Relaxed surfaces of ScZn2 (P6/mmm)

Miller indices refer to the conventional cell with roughly a = 4.4 Å, c = 3.2 Å. A slab's termination, or an adsorbate's site, needn't be the most stable one. Unless it was free, the lattice is the bulk crystal's, which may come from another functional.

A (11-20) slab (4 Sc and 8 Zn atoms), relaxed in RPBE:
12
Lattice="3.2406 0 0 0 7.6394 0 0 0 21.5159" pbc="T T F"
Zn 1.62 1.299 7.38
Zn 1.62 6.341 7.38
Sc 0 3.82 7.56
Sc 0 0 9.562
Zn 1.62 2.557 9.683
Zn 1.62 5.083 9.683
Zn 1.62 1.263 11.833
Zn 1.62 6.376 11.833
Sc 0 3.82 11.954
Sc 0 0 13.956
Zn 1.62 2.521 14.136
Zn 1.62 5.118 14.136

A (11-20) slab with Cl added as an adsorbate (1 Cl, 8 Sc and 16 Zn atoms), relaxed in RPBE with the first 12 atoms held:
25
Lattice="6.4812 0 0 0 7.6394 0 0 0 21.5159" pbc="T T F"
Zn 1.62 1.299 6.13
Zn 4.861 1.299 6.13
Zn 1.62 6.341 6.13
Zn 4.861 6.341 6.13
Sc 0 3.82 6.31
Sc 3.241 3.82 6.31
Sc 0 0 8.312
Sc 3.241 0 8.312
Zn 1.62 2.557 8.433
Zn 4.861 2.557 8.433
Zn 1.62 5.083 8.433
Zn 4.861 5.083 8.433
Zn 1.688 1.246 10.602
Zn 4.797 1.249 10.573
Sc 6.458 3.748 10.632
Sc 3.262 3.897 10.642
Zn 1.536 6.391 10.603
Zn 4.934 6.387 10.576
Zn 1.892 2.608 12.749
Sc 6.471 0.056 12.797
Zn 4.715 2.525 12.809
Zn 1.334 5.034 12.752
Zn 5.01 5.12 12.816
Sc 3.244 7.586 12.784
Cl 1.62 0.001 14.757

A (11-20) slab with Cl added as an adsorbate (1 Cl, 8 Sc and 16 Zn atoms), relaxed in RPBE with the first 12 atoms held:
25
Lattice="6.4812 0 0 0 7.6394 0 0 0 21.5159" pbc="T T F"
Zn 1.62 1.299 6.13
Zn 4.861 1.299 6.13
Zn 1.62 6.341 6.13
Zn 4.861 6.341 6.13
Sc 0 3.82 6.31
Sc 3.241 3.82 6.31
Sc 0 0 8.312
Sc 3.241 0 8.312
Zn 1.62 2.557 8.433
Zn 4.861 2.557 8.433
Zn 1.62 5.083 8.433
Zn 4.861 5.083 8.433
Zn 1.516 1.26 10.599
Zn 4.965 1.26 10.599
Sc 0 3.795 10.586
Zn 1.429 6.372 10.559
Zn 5.052 6.372 10.559
Sc 3.241 3.899 10.762
Sc 3.241 7.513 12.452
Zn 1.83 2.584 12.814
Zn 4.651 2.584 12.814
Zn 1.419 5.133 12.85
Zn 5.062 5.133 12.85
Sc 0 0.037 12.882
Cl 0 1.465 14.818

A (11-20) slab (8 Sc and 16 Zn atoms), relaxed in RPBE with the first 12 atoms held:
24
Lattice="6.4812 0 0 0 7.6394 0 0 0 21.5159" pbc="T T F"
Zn 1.62 1.299 6.13
Zn 4.861 1.299 6.13
Zn 1.62 6.341 6.13
Zn 4.861 6.341 6.13
Sc 0 3.82 6.31
Sc 3.241 3.82 6.31
Sc 0 0 8.312
Sc 3.241 0 8.312
Zn 1.62 2.557 8.433
Zn 4.861 2.557 8.433
Zn 1.62 5.083 8.433
Zn 4.861 5.083 8.433
Zn 1.741 1.266 10.588
Zn 4.74 1.267 10.587
Zn 1.497 6.373 10.588
Zn 4.985 6.373 10.587
Sc 6.48 3.74 10.687
Sc 3.242 3.901 10.691
Sc 6.479 0.097 12.705
Sc 3.243 7.541 12.701
Zn 1.802 2.524 12.891
Zn 4.68 2.521 12.897
Zn 1.44 5.115 12.891
Zn 5.042 5.117 12.897

A (11-20) slab with OH added as an adsorbate (1 H, 1 O, 8 Sc and 16 Zn atoms), relaxed in RPBE with the first 12 atoms held:
26
Lattice="6.4812 0 0 0 7.6394 0 0 0 21.5159" pbc="T T F"
Zn 1.62 1.299 6.13
Zn 4.861 1.299 6.13
Zn 1.62 6.341 6.13
Zn 4.861 6.341 6.13
Sc 0 3.82 6.31
Sc 3.241 3.82 6.31
Sc 0 0 8.312
Sc 3.241 0 8.312
Zn 1.62 2.557 8.433
Zn 4.861 2.557 8.433
Zn 1.62 5.083 8.433
Zn 4.861 5.083 8.433
Zn 1.538 1.251 10.613
Zn 4.925 1.254 10.583
Sc 3.267 3.741 10.628
Sc 6.455 3.908 10.642
Zn 1.705 6.387 10.607
Zn 4.794 6.386 10.584
Sc 3.226 0.054 12.817
Zn 4.998 2.512 12.841
Zn 1.282 2.633 12.764
Zn 1.966 5.01 12.765
Sc 0.013 7.58 12.818
Zn 4.718 5.136 12.851
O 1.62 0.016 14.185
H 1.631 7.442 15.132

A (11-20) slab with OH added as an adsorbate (1 H, 1 O, 8 Sc and 16 Zn atoms), relaxed in RPBE with the first 12 atoms held:
26
Lattice="6.4812 0 0 0 7.6394 0 0 0 21.5159" pbc="T T F"
Zn 1.62 1.299 6.13
Zn 4.861 1.299 6.13
Zn 1.62 6.341 6.13
Zn 4.861 6.341 6.13
Sc 0 3.82 6.31
Sc 3.241 3.82 6.31
Sc 0 0 8.312
Sc 3.241 0 8.312
Zn 1.62 2.557 8.433
Zn 4.861 2.557 8.433
Zn 1.62 5.083 8.433
Zn 4.861 5.083 8.433
Zn 1.535 1.27 10.6
Zn 4.946 1.27 10.6
Sc 0 3.795 10.576
Zn 1.429 6.368 10.562
Zn 5.052 6.368 10.562
Sc 3.241 3.881 10.824
Sc 3.241 7.504 12.435
Sc 0 0.09 12.875
Zn 1.8 2.596 12.86
Zn 4.681 2.596 12.86
Zn 1.4 5.164 12.885
Zn 5.081 5.164 12.885
O 0 1.599 14.194
H 0 1.811 15.138
